Relaxed structures from a DFT study of the reaction O-GaMe2* + O → O-GaMe(CH2)* + OH (hydrogen abstraction by a radical; following O-H* + GaMe3 → O-GaMe2* + CH4; the grafted Ga is bonded to one O and one OH of the surface) on hydroxylated β-Ga2O3(010), with 5.8 terminal OH and 5.8 bridging OH per nm²

They can include metastable forms and reference structures, such as a clean host or a free molecule. Learned potentials proposed many of the starting structures, and made any amorphous part.

A slab (C2Ga49H36O88, net moment 1 μB), relaxed in r2SCAN+rVV10 with the first 64 atoms held:
175
Lattice="11.595 0 0 -2.9132 11.8541 0 0 0 27.5" pbc="T T F"
H 0.086 2.013 6
H 5.876 2.017 6.003
H 3.481 5.823 6.08
H 9.279 5.826 6.08
H 0.776 6.104 6.14
H 6.575 6.106 6.142
H 3.143 9.469 6.338
H 8.938 9.467 6.337
O 2.661 6.245 6.366
O 8.458 6.245 6.366
O -0.102 5.953 6.536
O 5.697 5.956 6.538
O 2.764 10.25 6.752
O 8.56 10.249 6.75
O -0.211 1.915 6.909
O 5.583 1.913 6.912
H -0.789 7.461 7.334
H 5.008 7.463 7.335
H 4.661 0.448 7.402
H 10.461 0.448 7.402
H -1.98 11.414 7.382
H 3.818 11.414 7.382
H 4.384 3.201 7.571
H 10.173 3.206 7.567
Ga 0.117 4.928 8.009
Ga 5.914 4.929 8.009
Ga 2.827 6.977 7.999
Ga 8.624 6.977 8
O 1.466 0.061 8.066
O 7.262 0.062 8.067
O -1.32 7.886 8.054
O 4.476 7.888 8.054
O 1.3 11.826 8.138
O 7.098 11.827 8.137
O 1.547 3.789 8.156
O 7.344 3.789 8.156
O 4.306 3.982 8.152
O 10.102 3.982 8.155
O 1.374 8.075 8.206
O 7.172 8.075 8.206
Ga 1.709 9.922 8.244
Ga 7.506 9.922 8.244
Ga 1.116 1.959 8.26
Ga 6.912 1.959 8.261
Ga 2.921 4.041 9.534
Ga 8.717 4.042 9.535
Ga 4.236 1.048 9.644
Ga 10.034 1.049 9.644
O 2.686 2.036 9.598
O 8.483 2.036 9.598
O 0.06 5.902 9.586
O 5.857 5.903 9.587
O 2.857 5.961 9.554
O 8.654 5.961 9.554
Ga -0.03 7.827 9.558
Ga 5.768 7.827 9.558
O 0.17 9.834 9.603
O 5.967 9.835 9.604
Ga -1.381 10.825 9.586
Ga 4.416 10.825 9.586
O 2.834 9.941 9.747
O 8.632 9.941 9.747
O 0.026 1.931 9.768
O 5.823 1.93 9.769
O 4.151 3.978 11.047
O 9.95 3.98 11.046
O -1.296 7.881 11.04
O 4.508 7.877 11.048
O 1.542 3.85 11.134
O 7.34 3.848 11.127
Ga -0.035 4.841 11.071
Ga 5.763 4.839 11.071
Ga 2.9 7.004 11.072
Ga 8.691 7.002 11.078
O 1.331 8.016 11.14
O 7.125 8.011 11.141
O 4.276 0.045 11.189
O 10.07 0.045 11.183
Ga 1.33 1.871 11.217
Ga 7.126 1.869 11.22
Ga 1.554 9.99 11.214
Ga 7.344 9.988 11.208
O -1.397 11.816 11.154
O 4.394 11.813 11.159
Ga 2.986 4.044 12.56
Ga 8.779 4.045 12.555
O 0.054 5.912 12.571
O 5.85 5.895 12.576
O 2.816 5.96 12.59
O 8.618 5.959 12.596
Ga -0.131 7.822 12.56
Ga 5.67 7.811 12.585
O 5.888 9.795 12.646
Ga 4.352 1.066 12.729
Ga 10.147 1.064 12.724
O 0.17 1.918 12.734
O 5.966 1.926 12.739
O 2.776 2.064 12.659
O 8.573 2.064 12.655
O 0.091 9.795 12.654
O 8.505 9.94 12.736
Ga -1.48 10.81 12.704
Ga 4.324 10.816 12.717
O 2.713 9.936 12.752
O 4.286 4.008 14.008
O 10.095 4.021 13.989
O -1.425 7.836 14.03
Ga 0.082 4.916 14.097
Ga 5.874 4.899 14.103
Ga 2.823 6.951 14.139
O 4.415 7.82 14.051
O 10.046 0.029 14.237
O 1.619 3.908 14.171
O 7.425 3.906 14.155
Ga 8.592 6.917 14.17
O 1.258 7.943 14.17
O 7.05 7.93 14.175
Ga 7.23 9.949 14.214
Ga 1.454 9.957 14.235
O 4.27 0.031 14.251
Ga 1.399 1.899 14.25
Ga 7.208 1.909 14.254
O -1.42 11.831 14.251
O 4.35 11.842 14.261
Ga 3.19 3.993 15.514
Ga 9.017 4.012 15.503
Ga -0.29 7.849 15.501
O 0.033 1.929 15.642
O 5.821 1.973 15.649
O 2.773 2.161 15.632
O 8.587 2.181 15.634
O 0.068 5.981 15.636
Ga 5.539 7.845 15.606
O 0.043 9.687 15.587
O 5.817 9.71 15.556
O 2.814 5.864 15.663
O 5.881 5.919 15.661
O 8.679 5.877 15.711
O 8.536 9.917 15.692
Ga 4.209 1.035 15.808
Ga 10.003 1.017 15.804
O 2.728 9.918 15.775
Ga -1.406 10.801 15.782
Ga 4.389 10.818 15.808
H -0.078 2.746 16.176
H 5.762 2.749 16.235
H -0.394 5.442 16.33
H 3.349 6.418 16.333
H 5.381 5.416 16.353
H 8.008 10.337 16.413
H 2.19 10.383 16.467
O 10.435 3.998 16.79
O 4.501 4.038 16.887
O 4.221 7.564 16.928
H 3.658 8.339 17.042
O -1.324 7.759 17.13
O 1.495 11.849 17.273
O 7.315 11.832 17.269
Ga 8.601 6.726 17.408
O 4.57 11.572 17.431
O -1.257 11.405 17.475
H -1.34 8.611 17.584
H 6.667 0.139 17.725
H 10.169 3.929 17.71
C 7.125 7.969 17.676
H 0.614 11.68 17.656
H 6.437 11.688 17.668
H 0.85 0.002 17.757
H 4.182 4.011 17.793
H 7.24 9.043 17.788
H 6.242 7.611 18.203
H 8.388 4.505 18.728
C 8.849 5.48 18.914
H 9.903 5.339 19.161
H 8.359 5.896 19.795

A slab (C2Ga49H36O88, net moment 1 μB), relaxed in r2SCAN+rVV10 with the first 64 atoms held:
175
Lattice="11.595 0 0 -2.9132 11.8541 0 0 0 27.5" pbc="T T F"
H 0.086 2.013 6
H 5.876 2.017 6.003
H 3.481 5.823 6.08
H 9.279 5.826 6.08
H 0.776 6.104 6.14
H 6.575 6.106 6.142
H 3.143 9.469 6.338
H 8.938 9.467 6.337
O 2.661 6.245 6.366
O 8.458 6.245 6.366
O -0.102 5.953 6.536
O 5.697 5.956 6.538
O 2.764 10.25 6.752
O 8.56 10.249 6.75
O -0.211 1.915 6.909
O 5.583 1.913 6.912
H -0.789 7.461 7.334
H 5.008 7.463 7.335
H 4.661 0.448 7.402
H 10.461 0.448 7.402
H -1.98 11.414 7.382
H 3.818 11.414 7.382
H 4.384 3.201 7.571
H 10.173 3.206 7.567
Ga 0.117 4.928 8.009
Ga 5.914 4.929 8.009
Ga 2.827 6.977 7.999
Ga 8.624 6.977 8
O 1.466 0.061 8.066
O 7.262 0.062 8.067
O -1.32 7.886 8.054
O 4.476 7.888 8.054
O 1.3 11.826 8.138
O 7.098 11.827 8.137
O 1.547 3.789 8.156
O 7.344 3.789 8.156
O 4.306 3.982 8.152
O 10.102 3.982 8.155
O 1.374 8.075 8.206
O 7.172 8.075 8.206
Ga 1.709 9.922 8.244
Ga 7.506 9.922 8.244
Ga 1.116 1.959 8.26
Ga 6.912 1.959 8.261
Ga 2.921 4.041 9.534
Ga 8.717 4.042 9.535
Ga 4.236 1.048 9.644
Ga 10.034 1.049 9.644
O 2.686 2.036 9.598
O 8.483 2.036 9.598
O 0.06 5.902 9.586
O 5.857 5.903 9.587
O 2.857 5.961 9.554
O 8.654 5.961 9.554
Ga -0.03 7.827 9.558
Ga 5.768 7.827 9.558
O 0.17 9.834 9.603
O 5.967 9.835 9.604
Ga -1.381 10.825 9.586
Ga 4.416 10.825 9.586
O 2.834 9.941 9.747
O 8.632 9.941 9.747
O 0.026 1.931 9.768
O 5.823 1.93 9.769
O 4.151 3.978 11.047
O 9.95 3.98 11.046
O -1.296 7.881 11.04
O 4.508 7.878 11.048
O 1.541 3.85 11.134
O 7.34 3.848 11.127
Ga -0.035 4.841 11.071
Ga 5.763 4.839 11.071
Ga 2.9 7.004 11.072
Ga 8.691 7.002 11.078
O 1.331 8.016 11.14
O 7.125 8.011 11.141
O 4.275 0.045 11.189
O 10.07 0.045 11.183
Ga 1.33 1.871 11.217
Ga 7.126 1.869 11.22
Ga 1.554 9.99 11.214
Ga 7.344 9.987 11.208
O -1.397 11.816 11.154
O 4.394 11.813 11.159
Ga 2.986 4.044 12.56
Ga 8.779 4.045 12.555
O 0.053 5.913 12.571
O 5.848 5.895 12.576
O 2.816 5.96 12.589
O 8.618 5.959 12.596
Ga -0.131 7.823 12.56
Ga 5.67 7.811 12.585
O 5.888 9.795 12.647
Ga 4.352 1.066 12.729
Ga 10.147 1.064 12.724
O 0.17 1.918 12.734
O 5.966 1.926 12.74
O 2.775 2.064 12.659
O 8.573 2.063 12.655
O 0.091 9.795 12.655
O 8.504 9.94 12.736
Ga -1.48 10.811 12.703
Ga 4.324 10.816 12.717
O 2.713 9.936 12.752
O 4.285 4.007 14.008
O 10.094 4.022 13.989
O -1.425 7.837 14.03
Ga 0.081 4.916 14.097
Ga 5.873 4.898 14.102
Ga 2.822 6.952 14.138
O 4.414 7.821 14.051
O 10.047 0.029 14.238
Ga 1.399 1.899 14.25
O 1.618 3.909 14.171
O 7.425 3.906 14.155
Ga 8.592 6.917 14.169
O 1.258 7.943 14.169
O 7.05 7.929 14.176
Ga 7.23 9.949 14.214
Ga 1.454 9.957 14.235
O 4.269 0.031 14.251
Ga 7.208 1.908 14.255
O -1.42 11.831 14.251
O 4.35 11.841 14.262
Ga 3.189 3.993 15.514
Ga 9.016 4.012 15.503
Ga -0.29 7.85 15.501
O 0.033 1.93 15.642
O 5.821 1.972 15.65
O 2.772 2.161 15.632
O 8.587 2.181 15.634
O 0.068 5.982 15.636
Ga 5.538 7.843 15.605
O 0.044 9.687 15.587
O 5.818 9.709 15.558
O 2.814 5.865 15.663
O 5.881 5.918 15.66
O 8.678 5.877 15.711
O 8.536 9.917 15.692
Ga 4.209 1.035 15.808
Ga 10.003 1.018 15.804
O 2.728 9.917 15.774
Ga -1.406 10.802 15.782
Ga 4.39 10.817 15.809
H -0.078 2.746 16.176
H 5.763 2.747 16.236
H -0.395 5.442 16.33
H 3.349 6.418 16.333
H 5.38 5.414 16.352
H 8.009 10.336 16.413
H 2.19 10.382 16.466
O 10.433 3.999 16.79
O 4.5 4.037 16.888
O 4.224 7.561 16.929
H 3.664 8.337 17.049
O -1.325 7.761 17.13
O 1.494 11.848 17.273
O 7.314 11.835 17.27
Ga 8.6 6.73 17.406
O 4.57 11.569 17.432
O -1.259 11.406 17.475
H -1.339 8.613 17.584
H 6.667 0.136 17.726
H 10.165 3.935 17.711
C 7.125 7.973 17.681
H 0.614 11.68 17.656
H 6.436 11.691 17.669
H 0.848 0.004 17.756
H 4.181 4.013 17.793
H 7.233 9.048 17.786
H 6.249 7.612 18.218
H 8.385 4.51 18.727
C 8.844 5.485 18.914
H 9.899 5.348 19.162
H 8.352 5.899 19.796
